Relaxed structures: P63/mmc Mg(0001) on Fd-3m LaRu2(110)

10 cells of Mg(0001) on 2 of LaRu2(110), with [1-100] along [1-10]; the film is strained by −0.5% and −2.5% in the plane and +0.8% along its normal. The learned potential PET-MAD placed the film on the substrate, for up to three pairs of terminations. DFT then relaxed up to 6 Å on each side of the interface, with the rest of the substrate held and the rest of the film rigid, and the same atoms of each slab alone.

The interface (20 La, 50 Mg and 40 Ru atoms), relaxed in r2SCAN+rVV10:
110
Lattice="5.4147 0 0 0 15.315 0 0 0 38.4" pbc="T T F"
La 2.767 3.383 6.87
La 0.032 6.192 6.868
La 2.767 11.04 6.87
La 0.032 13.85 6.868
Ru 1.401 0.952 7.288
Ru 4.115 0.988 7.288
Ru 1.401 8.609 7.288
Ru 4.115 8.645 7.288
Ru 2.745 6.731 8.439
Ru 2.745 14.388 8.439
Ru 0.055 2.861 8.459
Ru 0.055 10.518 8.459
Ru 1.397 4.795 9.532
Ru 1.397 12.452 9.532
Ru 4.087 4.782 9.551
Ru 4.087 12.44 9.551
La 2.738 1.959 9.876
La 0.032 7.612 9.871
La 2.738 9.617 9.876
La 0.032 15.269 9.871
Ru 0.005 2.924 11.102
Ru 2.728 6.646 11.104
Ru 0.005 10.582 11.102
Ru 2.728 14.304 11.104
Ru 1.354 0.957 12.433
Ru 4.061 0.957 12.433
La 2.707 3.829 12.433
La 0 5.743 12.433
Ru 1.354 8.615 12.433
Ru 4.061 8.615 12.433
La 2.707 11.486 12.433
La 0 13.401 12.433
Ru 0 2.872 13.786
Ru 2.707 6.7 13.786
Ru 0 10.529 13.786
Ru 2.707 14.358 13.786
La 2.655 1.926 15.072
La 0.015 7.671 15.136
La 2.709 9.581 15.096
La 5.374 15.284 15.099
Ru 4.201 4.722 15.289
Ru 1.323 4.758 15.254
Ru 1.279 12.397 15.264
Ru 4.066 12.399 15.272
Ru 2.792 6.541 16.351
Ru 2.584 14.193 16.388
Ru 5.378 10.594 16.53
Ru 5.357 2.823 16.578
Ru 4.008 0.875 17.711
Ru 1.426 8.488 17.832
Ru 1.542 0.835 17.886
Ru 3.91 8.471 17.92
La 2.748 3.703 17.989
La 2.635 11.328 17.988
La 0.139 5.787 18.057
La 5.271 13.473 18.081
Ru 5.324 10.105 19.003
Ru 0.149 2.512 19.053
Ru 2.876 6.54 19.121
Ru 2.553 14.147 19.104
Mg 3.579 1.306 20.352
Mg 1.879 9.016 20.505
Mg 0.935 0.232 20.696
Mg 4.54 7.834 20.721
Mg 4.15 4.593 20.955
Mg 1.327 12.308 20.976
Mg 1.357 3.214 21.285
Mg 1.593 6.133 21.339
Mg 4.185 10.857 21.269
Mg 3.902 13.803 21.332
Mg 2.334 1.541 23.63
Mg 5.018 0.083 23.674
Mg 5.002 3.109 23.722
Mg 5.054 6.164 23.68
Mg 2.405 7.762 23.709
Mg 5.112 9.217 23.663
Mg 2.329 10.796 23.674
Mg 2.357 4.633 23.832
Mg 5.03 12.318 23.803
Mg 2.258 13.835 23.788
Mg 1.407 0.059 26.322
Mg 4.114 1.59 26.322
Mg 1.407 3.122 26.322
Mg 4.114 4.653 26.322
Mg 1.407 6.185 26.322
Mg 4.114 7.716 26.322
Mg 1.407 9.248 26.322
Mg 4.114 10.779 26.322
Mg 1.407 12.311 26.322
Mg 4.114 13.842 26.322
Mg 5.044 0.054 28.934
Mg 2.336 1.585 28.934
Mg 5.044 3.117 28.934
Mg 2.336 4.648 28.934
Mg 5.044 6.18 28.934
Mg 2.336 7.711 28.934
Mg 5.044 9.243 28.934
Mg 2.336 10.774 28.934
Mg 5.044 12.306 28.934
Mg 2.336 13.837 28.934
Mg 1.407 0.059 31.569
Mg 4.115 1.591 31.569
Mg 1.407 3.122 31.569
Mg 4.115 4.654 31.569
Mg 1.407 6.185 31.569
Mg 4.115 7.717 31.569
Mg 1.407 9.248 31.569
Mg 4.115 10.78 31.569
Mg 1.407 12.311 31.569
Mg 4.115 13.843 31.569

The strained slab of P63/mmc Mg(0001) alone (50 Mg atoms), relaxed in r2SCAN+rVV10:
50
Lattice="5.4147 0 0 0 15.315 0 0 0 24" pbc="T T F"
Mg 1.382 0.057 6.765
Mg 4.09 1.589 6.766
Mg 1.382 3.122 6.758
Mg 4.088 4.652 6.758
Mg 1.381 6.184 6.763
Mg 4.089 7.714 6.76
Mg 1.383 9.247 6.761
Mg 4.09 10.779 6.761
Mg 1.383 12.306 6.755
Mg 4.09 13.843 6.761
Mg 5.019 0.054 9.398
Mg 2.312 1.585 9.393
Mg 5.024 3.115 9.395
Mg 2.318 4.647 9.393
Mg 5.023 6.178 9.393
Mg 2.315 7.71 9.394
Mg 5.025 9.24 9.391
Mg 2.319 10.771 9.395
Mg 5.027 12.305 9.394
Mg 2.315 13.834 9.392
Mg 1.38 0.055 11.998
Mg 4.087 1.586 11.998
Mg 1.38 3.118 11.998
Mg 4.087 4.649 11.998
Mg 1.38 6.181 11.998
Mg 4.087 7.712 11.998
Mg 1.38 9.243 11.998
Mg 4.087 10.775 11.998
Mg 1.38 12.306 11.998
Mg 4.087 13.838 11.998
Mg 5.017 0.05 14.611
Mg 2.309 1.581 14.611
Mg 5.017 3.113 14.611
Mg 2.309 4.644 14.611
Mg 5.017 6.176 14.611
Mg 2.309 7.707 14.611
Mg 5.017 9.239 14.611
Mg 2.309 10.77 14.611
Mg 5.017 12.302 14.611
Mg 2.309 13.833 14.611
Mg 1.38 0.055 17.245
Mg 4.088 1.587 17.245
Mg 1.38 3.118 17.245
Mg 4.088 4.65 17.245
Mg 1.38 6.181 17.245
Mg 4.088 7.713 17.245
Mg 1.38 9.244 17.245
Mg 4.088 10.776 17.245
Mg 1.38 12.307 17.245
Mg 4.088 13.839 17.245

The interface (20 La, 50 Mg and 40 Ru atoms), relaxed in r2SCAN+rVV10:
110
Lattice="5.4147 0 0 0 15.315 0 0 0 38.4" pbc="T T F"
Ru 2.753 6.224 6.607
Ru 2.753 13.881 6.607
La 2.73 2.182 7.345
La 0.033 7.412 7.251
La 2.73 9.84 7.345
La 0.033 15.07 7.251
Ru 1.258 4.625 7.689
Ru 4.229 4.617 7.7
Ru 1.258 12.283 7.689
Ru 4.229 12.274 7.7
Ru 2.741 6.8 8.934
Ru 2.741 14.458 8.934
Ru 0.027 2.735 9.028
Ru 0.027 10.392 9.028
Ru 1.365 0.887 10.142
Ru 4.094 0.9 10.132
Ru 1.365 8.544 10.142
Ru 4.094 8.557 10.132
La 2.729 3.801 10.346
La 0.021 5.79 10.317
La 2.729 11.458 10.346
La 0.021 13.447 10.317
Ru 0.013 2.885 11.633
Ru 0.013 10.543 11.633
Ru 2.711 6.721 11.696
Ru 2.711 14.378 11.696
La 0 0 12.974
La 2.707 1.914 12.974
Ru 1.354 4.786 12.974
Ru 4.061 4.786 12.974
La 0 7.657 12.974
La 2.707 9.572 12.974
Ru 1.354 12.443 12.974
Ru 4.061 12.443 12.974
Ru 5.271 2.816 14.321
Ru 2.749 14.369 14.32
Ru 2.616 6.684 14.36
Ru 5.379 10.422 14.377
La 2.515 3.754 15.64
La 5.281 5.694 15.631
La 0.054 13.306 15.564
Ru 1.469 8.501 15.709
Ru 4.069 8.583 15.708
La 2.732 11.495 15.676
Ru 1.295 0.895 15.758
Ru 4.204 0.99 15.821
Ru 2.813 14.521 16.896
Ru 0.194 10.373 16.981
Ru 2.66 6.438 17.14
Ru 5.186 2.838 17.211
Ru 4.371 12.179 18.208
La 2.5 1.941 18.386
La 2.938 9.558 18.358
Ru 4.01 4.652 18.487
Ru 1.196 4.786 18.514
La 0.124 7.572 18.473
La 0.07 14.931 18.486
Ru 1.218 11.814 19.124
Ru 2.713 13.75 19.201
Ru 2.849 6.81 19.639
Mg 5.105 2.802 20.193
Mg 4.133 11.816 20.878
Mg 2.275 4.294 20.952
Mg 4.819 5.59 20.973
Mg 1.345 10.177 21.293
Mg 1.471 0.916 21.522
Mg 4.111 8.529 21.536
Mg 1.377 13.22 21.501
Mg 4.048 14.931 21.474
Mg 1.552 7.244 21.805
Mg 5.288 3.967 23.651
Mg 2.575 2.474 23.885
Mg 2.556 5.513 24.021
Mg 5.189 10.124 23.966
Mg 2.484 11.648 23.96
Mg 5.131 13.183 23.997
Mg 5.192 0.938 24.083
Mg 5.172 7.032 24.116
Mg 2.451 14.72 24.101
Mg 2.488 8.637 24.184
Mg 1.556 0.933 26.618
Mg 4.263 2.465 26.618
Mg 1.556 3.996 26.618
Mg 4.263 5.528 26.618
Mg 1.556 7.059 26.618
Mg 4.263 8.591 26.618
Mg 1.556 10.122 26.618
Mg 4.263 11.654 26.618
Mg 1.556 13.185 26.618
Mg 4.263 14.717 26.618
Mg 5.192 0.928 29.23
Mg 2.485 2.46 29.23
Mg 5.192 3.992 29.23
Mg 2.485 5.523 29.23
Mg 5.192 7.054 29.23
Mg 2.485 8.586 29.23
Mg 5.192 10.117 29.23
Mg 2.485 11.649 29.23
Mg 5.192 13.181 29.23
Mg 2.485 14.712 29.23
Mg 1.556 0.934 31.865
Mg 4.263 2.466 31.865
Mg 1.556 3.997 31.865
Mg 4.263 5.529 31.865
Mg 1.556 7.06 31.865
Mg 4.263 8.592 31.865
Mg 1.556 10.123 31.865
Mg 4.263 11.655 31.865
Mg 1.556 13.186 31.865
Mg 4.263 14.718 31.865

The slab of Fd-3m LaRu2(110) alone (20 La and 40 Ru atoms), relaxed in r2SCAN+rVV10:
60
Lattice="5.4147 0 0 0 15.315 0 0 0 25.92" pbc="T T F"
Ru 2.753 6.224 6.528
Ru 2.753 13.881 6.528
La 0.033 7.412 7.172
La 0.033 15.07 7.172
La 2.73 2.182 7.266
La 2.73 9.84 7.266
Ru 1.258 4.625 7.61
Ru 4.229 4.617 7.62
Ru 1.258 12.283 7.61
Ru 4.229 12.274 7.62
Ru 0.027 2.735 8.948
Ru 2.741 6.8 8.854
Ru 0.027 10.392 8.948
Ru 2.741 14.458 8.854
Ru 1.365 0.887 10.062
Ru 4.094 0.9 10.052
Ru 1.365 8.544 10.062
Ru 4.094 8.557 10.052
La 0.021 5.79 10.238
La 0.021 13.447 10.238
La 2.729 3.801 10.267
La 2.729 11.458 10.267
Ru 0.013 2.885 11.554
Ru 2.711 6.721 11.617
Ru 0.013 10.543 11.554
Ru 2.711 14.378 11.617
La 0 0 12.895
La 2.707 1.914 12.895
Ru 1.354 4.786 12.895
Ru 4.061 4.786 12.895
La 0 7.657 12.895
La 2.707 9.572 12.895
Ru 1.354 12.443 12.895
Ru 4.061 12.443 12.895
Ru 2.692 6.765 14.248
Ru 2.695 14.424 14.246
Ru 5.392 2.828 14.269
Ru 5.398 10.488 14.272
La 5.391 5.791 15.518
La 5.394 13.452 15.515
La 2.676 3.846 15.552
La 2.687 11.503 15.552
Ru 1.276 0.991 15.813
Ru 4.111 0.992 15.816
Ru 1.272 8.644 15.813
Ru 4.12 8.647 15.816
Ru 2.691 7.029 16.958
Ru 2.679 14.685 16.961
Ru 5.365 2.805 17.075
Ru 5.397 10.468 17.074
Ru 1.204 4.845 18.166
Ru 4.196 4.835 18.166
Ru 1.188 12.496 18.166
Ru 4.18 12.501 18.165
La 2.663 2.408 18.645
La 5.404 7.642 18.604
La 2.693 10.062 18.642
La 5.383 15.3 18.598
Ru 2.704 6.402 19.262
Ru 2.677 14.055 19.264

The interface (20 La, 50 Mg and 40 Ru atoms), relaxed in r2SCAN+rVV10:
110
Lattice="5.4147 0 0 0 15.315 0 0 0 38.4" pbc="T T F"
Ru 2.742 6.567 6.842
Ru 2.742 14.225 6.842
Ru 0.046 2.995 6.855
Ru 0.046 10.653 6.855
La 2.73 2.099 7.377
La 0.029 7.477 7.377
La 2.73 9.756 7.377
La 0.029 15.134 7.377
Ru 1.377 4.8 7.891
Ru 4.087 4.781 7.891
Ru 4.087 12.438 7.891
Ru 1.377 12.458 7.891
Ru 0.02 2.655 9.23
Ru 2.734 6.923 9.22
Ru 0.02 10.312 9.23
Ru 2.734 14.581 9.22
Ru 4.075 0.967 10.447
Ru 4.075 8.624 10.447
Ru 1.374 0.951 10.454
La 2.718 3.815 10.495
La 0.011 5.771 10.498
Ru 1.374 8.608 10.454
La 2.718 11.473 10.495
La 0.011 13.428 10.498
Ru 0 2.872 11.929
Ru 2.707 6.7 11.929
Ru 0 10.529 11.929
Ru 2.707 14.358 11.929
La 0 0 13.283
La 2.707 1.914 13.283
Ru 1.354 4.786 13.283
Ru 4.061 4.786 13.283
La 0 7.657 13.283
La 2.707 9.572 13.283
Ru 1.354 12.443 13.283
Ru 4.061 12.443 13.283
Ru 2.708 6.719 14.723
Ru 0 10.502 14.724
Ru 0.001 2.791 14.764
Ru 2.712 14.421 14.767
La 2.71 3.849 15.918
La 0 5.678 15.872
Ru 1.358 8.606 15.901
Ru 4.07 8.603 15.898
La 2.708 11.531 15.873
La 0.004 13.365 15.917
Ru 1.36 0.951 16.015
Ru 4.063 0.95 16.012
Ru 2.713 6.549 17.425
Ru 0.009 10.655 17.424
Ru 0.013 3.085 17.503
Ru 2.72 14.117 17.501
La 0.018 7.58 18.374
La 2.729 9.619 18.371
La 2.742 2.03 18.508
La 0.032 15.17 18.507
Ru 1.375 4.903 18.853
Ru 4.08 4.923 18.862
Ru 1.375 12.276 18.859
Ru 4.083 12.293 18.854
Mg 0.02 3.018 20.4
Mg 2.729 14.174 20.401
Mg 2.734 7.149 20.546
Mg 0.03 10.034 20.562
Mg 0.018 5.855 21.14
Mg 2.729 11.336 21.142
Mg 2.732 4.348 21.157
Mg 0.028 12.842 21.156
Mg 5.373 0.395 21.689
Mg 2.666 1.481 21.689
Mg 1.049 7.853 23.401
Mg 3.756 9.344 23.422
Mg 3.865 3.223 23.807
Mg 1.1 4.772 23.847
Mg 3.754 6.307 23.755
Mg 1.048 10.889 23.756
Mg 3.809 12.425 23.847
Mg 1.159 13.972 23.807
Mg 3.781 0.126 24.067
Mg 1.073 1.755 24.066
Mg 0.145 0.175 26.435
Mg 2.852 1.706 26.435
Mg 0.145 3.238 26.435
Mg 2.852 4.769 26.435
Mg 0.145 6.301 26.435
Mg 2.852 7.832 26.435
Mg 0.145 9.364 26.435
Mg 2.852 10.896 26.435
Mg 0.145 12.427 26.435
Mg 2.852 13.959 26.435
Mg 3.781 0.17 29.047
Mg 1.074 1.702 29.047
Mg 3.781 3.233 29.047
Mg 1.074 4.765 29.047
Mg 3.781 6.296 29.047
Mg 1.074 7.828 29.047
Mg 3.781 9.359 29.047
Mg 1.074 10.891 29.047
Mg 3.781 12.422 29.047
Mg 1.074 13.954 29.047
Mg 0.145 0.176 31.682
Mg 2.852 1.707 31.682
Mg 0.145 3.239 31.682
Mg 2.852 4.77 31.682
Mg 0.145 6.302 31.682
Mg 2.852 7.833 31.682
Mg 0.145 9.365 31.682
Mg 2.852 10.896 31.682
Mg 0.145 12.428 31.682
Mg 2.852 13.959 31.682
